Relaxed structures: Fm-3m Pt(100) on I4/mmm Ba2ZrO4(001)

9 cells of Pt(100) on 4 of Ba2ZrO4(001), with [01-1] along [010]; the film is strained by +0.2% and +0.2% in the plane and −0.2% along its normal. The learned potential PET-MAD placed the film on the substrate, for up to three pairs of terminations. DFT then relaxed up to 6 Å on each side of the interface, with the rest of the substrate held and the rest of the film rigid, and the same atoms of each slab alone.

The interface (Ba24O48Pt54Zr12), relaxed in r2SCAN+rVV10:
138
Lattice="8.3632 0 0 0 8.3632 0 0 0 43.2" pbc="T T F"
O 4.17 0.004 6.667
O 8.352 0.004 6.667
O 4.17 4.186 6.667
O 8.352 4.186 6.667
Ba 2.094 2.093 6.785
Ba 6.276 2.093 6.785
Ba 2.094 6.275 6.785
Ba 6.276 6.275 6.785
Zr 4.179 0.002 8.731
Zr 8.36 0.002 8.731
O 4.175 2.093 8.737
O 8.357 2.093 8.737
O 2.086 4.179 8.735
Zr 4.179 4.184 8.731
O 6.268 4.179 8.735
Zr 8.36 4.184 8.731
O 4.175 6.275 8.737
O 8.357 6.275 8.737
O 2.086 8.36 8.735
O 6.268 8.36 8.735
Ba 2.088 2.091 10.74
Ba 6.269 2.091 10.74
Ba 2.088 6.273 10.74
Ba 6.269 6.273 10.74
O 4.176 0.008 10.882
O 8.358 0.008 10.882
O 4.176 4.19 10.882
O 8.358 4.19 10.882
O 2.091 2.091 13.345
O 6.272 2.091 13.345
O 2.091 6.272 13.345
O 6.272 6.272 13.345
Ba 0 0 13.481
Ba 4.182 0 13.481
Ba 0 4.182 13.481
Ba 4.182 4.182 13.481
O 2.091 0 15.463
O 6.272 0 15.463
O 0 2.091 15.463
Zr 2.091 2.091 15.463
O 4.182 2.091 15.463
Zr 6.272 2.091 15.463
O 2.091 4.182 15.463
O 6.272 4.182 15.463
O 0 6.272 15.463
Zr 2.091 6.272 15.463
O 4.182 6.272 15.463
Zr 6.272 6.272 15.463
Ba 0 0 17.446
Ba 4.182 0 17.446
Ba 0 4.182 17.446
Ba 4.182 4.182 17.446
O 2.091 2.091 17.582
O 6.272 2.091 17.582
O 2.091 6.272 17.582
O 6.272 6.272 17.582
O 0.033 0.029 20.065
O 4.152 0.029 20.065
O 4.153 4.149 20.065
O 0.032 4.15 20.065
Ba 2.092 2.089 20.21
Ba 6.273 2.09 20.203
Ba 2.092 6.272 20.203
Ba 6.274 6.271 20.197
O 6.274 0.009 22.094
O 6.274 4.17 22.095
O 0.012 6.271 22.094
O 4.173 6.271 22.094
Zr 0.003 0 22.157
O 2.093 0.007 22.213
Zr 4.182 0 22.157
O 0.011 2.089 22.212
O 4.175 2.089 22.213
Zr 0.003 4.179 22.156
O 2.093 4.171 22.212
Zr 4.182 4.179 22.157
Ba 6.275 6.27 24.091
Ba 6.275 2.089 24.179
Ba 2.093 6.27 24.179
Ba 2.092 2.091 24.261
O 4.265 4.261 24.268
O 8.284 4.261 24.268
O 4.266 8.279 24.269
O 8.283 8.279 24.268
Pt 4.611 4.598 26.299
Pt 7.945 4.601 26.299
Pt 4.608 7.939 26.299
Pt 7.948 7.935 26.299
Pt 4.902 2.086 27.045
Pt 7.656 2.086 27.044
Pt 2.097 4.888 27.044
Pt 2.097 7.642 27.045
Pt 2.097 2.084 27.213
Pt 6.274 6.271 27.68
Pt 6.277 0.404 28.647
Pt 6.277 3.771 28.642
Pt 0.41 6.266 28.641
Pt 3.776 6.266 28.649
Pt 0.605 0.594 28.875
Pt 3.587 0.594 28.876
Pt 0.606 3.575 28.875
Pt 3.586 3.575 28.876
Pt 2.095 2.084 30.713
Pt 4.933 2.085 30.689
Pt 7.621 2.085 30.688
Pt 2.095 4.922 30.688
Pt 4.925 4.913 30.721
Pt 7.631 4.913 30.72
Pt 2.095 7.61 30.688
Pt 4.925 7.619 30.721
Pt 7.631 7.619 30.721
Pt 0.702 0.69 32.648
Pt 3.49 0.69 32.648
Pt 6.278 0.69 32.648
Pt 0.702 3.478 32.648
Pt 3.49 3.478 32.648
Pt 6.278 3.478 32.648
Pt 0.702 6.266 32.648
Pt 3.49 6.266 32.648
Pt 6.278 6.266 32.648
Pt 2.097 2.084 34.603
Pt 4.885 2.084 34.603
Pt 7.672 2.084 34.603
Pt 2.097 4.872 34.603
Pt 4.885 4.872 34.603
Pt 7.672 4.872 34.603
Pt 2.097 7.659 34.603
Pt 4.885 7.659 34.603
Pt 7.672 7.659 34.603
Pt 0.704 0.692 36.51
Pt 3.492 0.692 36.51
Pt 6.279 0.692 36.51
Pt 0.704 3.48 36.51
Pt 3.492 3.48 36.51
Pt 6.279 3.48 36.51
Pt 0.704 6.268 36.51
Pt 3.492 6.268 36.51
Pt 6.279 6.268 36.51

The strained slab of Fm-3m Pt(100) alone (Pt54), relaxed in r2SCAN+rVV10:
54
Lattice="8.3632 0 0 0 8.3632 0 0 0 23.04" pbc="T T F"
Pt 2.097 2.08 6.694
Pt 4.885 2.079 6.694
Pt 7.672 2.079 6.694
Pt 2.097 4.868 6.694
Pt 4.884 4.867 6.694
Pt 7.673 4.867 6.694
Pt 2.097 7.655 6.694
Pt 4.885 7.655 6.694
Pt 7.672 7.655 6.694
Pt 0.703 0.686 8.615
Pt 3.491 0.686 8.615
Pt 6.279 0.686 8.615
Pt 0.703 3.474 8.614
Pt 3.491 3.474 8.615
Pt 6.279 3.474 8.614
Pt 0.703 6.261 8.615
Pt 3.491 6.261 8.615
Pt 6.279 6.261 8.615
Pt 2.097 2.079 10.558
Pt 4.885 2.079 10.558
Pt 7.672 2.079 10.558
Pt 2.097 4.867 10.558
Pt 4.885 4.867 10.558
Pt 7.672 4.867 10.558
Pt 2.097 7.655 10.558
Pt 4.885 7.655 10.558
Pt 7.672 7.655 10.558
Pt 0.703 0.685 12.495
Pt 3.491 0.685 12.495
Pt 6.279 0.685 12.495
Pt 0.703 3.473 12.495
Pt 3.491 3.473 12.495
Pt 6.279 3.473 12.495
Pt 0.703 6.26 12.495
Pt 3.491 6.26 12.495
Pt 6.279 6.26 12.495
Pt 2.098 2.078 14.451
Pt 4.886 2.078 14.451
Pt 7.673 2.078 14.451
Pt 2.098 4.866 14.451
Pt 4.886 4.866 14.451
Pt 7.673 4.866 14.451
Pt 2.098 7.654 14.451
Pt 4.886 7.654 14.451
Pt 7.673 7.654 14.451
Pt 0.705 0.687 16.358
Pt 3.493 0.687 16.358
Pt 6.28 0.687 16.358
Pt 0.705 3.475 16.358
Pt 3.493 3.475 16.358
Pt 6.28 3.475 16.358
Pt 0.705 6.262 16.358
Pt 3.493 6.262 16.358
Pt 6.28 6.262 16.358
